Relaxed structures: P-421m BaSe3(100) on P63mc CdS(0001)A

2 cells of BaSe3(100) on 4 of CdS(0001)A, with [011] along [11-20]; the film is strained by −1.7% and −1.9% in the plane and +1.8% along its normal. The learned potential PET-MAD placed the film on the substrate, for up to three pairs of terminations. DFT then relaxed up to 6 Å on each side of the interface, with the rest of the substrate held and the rest of the film rigid, and the same atoms of each slab alone.

The strained slab of P-421m BaSe3(100) alone (14 Ba and 42 Se atoms), relaxed in r2SCAN+rVV10:
56
Lattice="8.2985 0 0 -4.1492 7.1867 0 0 0 38.4" pbc="T T F"
Se 5.336 2.035 6.572
Se -0.888 5.628 6.572
Se 2.749 0.322 7.896
Se 4.824 3.916 7.896
Ba -0.244 2.825 8.269
Ba 1.831 6.418 8.268
Se 2.904 3.485 9.331
Se -3.319 7.078 9.331
Se 5.854 1.674 10.399
Se -0.37 5.268 10.399
Ba 2.896 1.051 11.722
Ba 4.971 4.645 11.721
Se 0.154 3.419 11.811
Se 2.229 7.012 11.811
Se -0.045 0.306 13.185
Se 2.029 3.899 13.185
Se 5.179 2.173 14.052
Se -1.045 5.767 14.052
Se 2.551 0.416 15.473
Ba -0.192 2.84 15.478
Se 4.626 4.01 15.473
Ba 1.883 6.433 15.478
Se 2.771 3.583 16.904
Se -3.453 7.176 16.904
Se 5.848 1.72 17.771
Se -0.376 5.314 17.771
Ba 2.922 1.051 19.195
Se 0.179 3.47 19.183
Ba 4.997 4.644 19.195
Se 2.254 7.064 19.183
Se -0.045 0.306 20.621
Se 2.029 3.899 20.621
Se 5.179 2.173 21.487
Se -1.045 5.767 21.487
Se 2.551 0.416 22.908
Ba -0.192 2.84 22.913
Se 4.626 4.01 22.908
Ba 1.883 6.433 22.913
Se 2.771 3.583 24.34
Se -3.453 7.176 24.34
Se 5.848 1.72 25.206
Se -0.376 5.314 25.206
Se 0.159 3.456 26.581
Se 2.234 7.049 26.581
Ba 2.947 1.041 26.652
Ba 5.022 4.635 26.652
Se -0.043 0.317 27.993
Se 2.032 3.91 27.993
Se 5.053 2.268 29.079
Se -1.171 5.861 29.079
Ba -0.157 2.809 30.119
Ba 1.918 6.402 30.119
Se 2.385 0.533 30.527
Se 4.46 4.127 30.527
Se 0.481 0.083 31.843
Se 2.556 3.676 31.843

The interface (14 Ba, 28 Cd, 28 S and 42 Se atoms), relaxed in r2SCAN+rVV10:
112
Lattice="8.2985 0 0 -4.1492 7.1867 0 0 0 64" pbc="T T F"
Cd -0.062 2.398 7.227
S 4.138 4.802 8.158
S 1.906 1.29 8.523
S 6.316 1.287 8.522
S -0.014 4.655 8.524
Cd 4.098 2.542 9.182
Cd 2.188 5.937 9.182
Cd -2.219 5.955 9.199
Cd -0.033 2.427 9.928
S 4.149 2.393 11.792
S -2.072 5.99 11.803
S 2.072 5.99 11.796
S 0.002 2.389 12.3
Cd 2.075 1.198 12.718
Cd 6.224 1.198 12.718
Cd 0 4.791 12.718
Cd 4.149 4.791 12.718
S 2.075 1.198 15.259
S 6.224 1.198 15.259
S 0 4.791 15.259
S 4.149 4.791 15.259
Cd 0 2.396 16.098
Cd 4.149 2.396 16.098
Cd -2.075 5.989 16.098
Cd 2.075 5.989 16.098
S 0 2.396 18.639
S 4.149 2.396 18.639
S -2.075 5.989 18.639
S 2.075 5.989 18.639
Cd 2.075 1.198 19.479
Cd 6.224 1.198 19.479
Cd 0 4.791 19.479
Cd 4.149 4.791 19.479
S 2.075 1.198 22.02
S 6.224 1.198 22.02
S 0 4.791 22.02
S 4.149 4.791 22.02
Cd 0 2.396 22.859
Cd 4.149 2.396 22.859
Cd -2.075 5.989 22.859
Cd 2.075 5.989 22.859
S -0.019 2.418 25.419
S 4.174 2.47 25.396
S -2.071 5.968 25.4
S 2.07 5.986 25.358
Cd 2.111 1.202 26.117
Cd 6.186 1.162 26.208
Cd 0.028 4.841 26.284
Cd 4.119 4.862 26.321
S 6.211 1.048 28.745
S 2.147 1.226 28.655
Cd -0.043 2.385 28.804
S 0.142 4.828 28.828
S 3.973 4.995 28.831
Cd 4.243 2.57 29.289
Cd -2.086 5.959 29.348
Ba 2.006 6.128 31.176
Se 4.59 2.089 31.849
Se -1.328 5.969 31.875
Se 4.11 4.173 32.91
Se 1.944 0.692 33.041
Ba -0.989 3.079 33.434
Se 8.17 0.011 34.011
Se 2.074 4.046 34.125
Se 5.047 1.93 35.386
Se -1.118 5.545 35.387
Se 5.583 0.062 36.74
Ba 2.115 1.296 36.68
Ba 4.179 4.909 36.707
Se -0.7 3.68 36.809
Se 7.449 0.562 38.131
Se 1.225 4.155 38.131
Se 4.375 2.43 38.997
Se -1.849 6.023 38.997
Se 1.747 0.672 40.418
Ba -0.996 3.096 40.423
Se 3.822 4.266 40.418
Ba 1.079 6.69 40.423
Se -0.108 0.246 41.849
Se 1.967 3.839 41.849
Se 5.044 1.977 42.716
Se -1.18 5.57 42.716
Se 5.599 0.133 44.129
Ba 2.118 1.307 44.14
Se -0.625 3.726 44.129
Ba 4.193 4.901 44.14
Se 7.449 0.562 45.566
Se 1.225 4.155 45.566
Se 4.375 2.43 46.433
Se -1.849 6.023 46.433
Se 1.747 0.672 47.854
Ba -0.996 3.096 47.859
Se 3.822 4.266 47.854
Ba 1.079 6.69 47.859
Se -0.108 0.246 49.285
Se 1.967 3.839 49.285
Se 5.044 1.977 50.152
Se -1.18 5.57 50.152
Se 5.579 0.119 51.526
Se -0.645 3.712 51.526
Ba 2.143 1.297 51.597
Ba 4.218 4.891 51.597
Se 7.451 0.573 52.938
Se 1.227 4.166 52.938
Se 4.249 2.524 54.025
Se -1.975 6.118 54.025
Ba -0.961 3.065 55.064
Ba 1.113 6.659 55.064
Se 1.581 0.789 55.472
Se 3.656 4.383 55.472
Se 7.975 0.339 56.789
Se 1.751 3.932 56.789
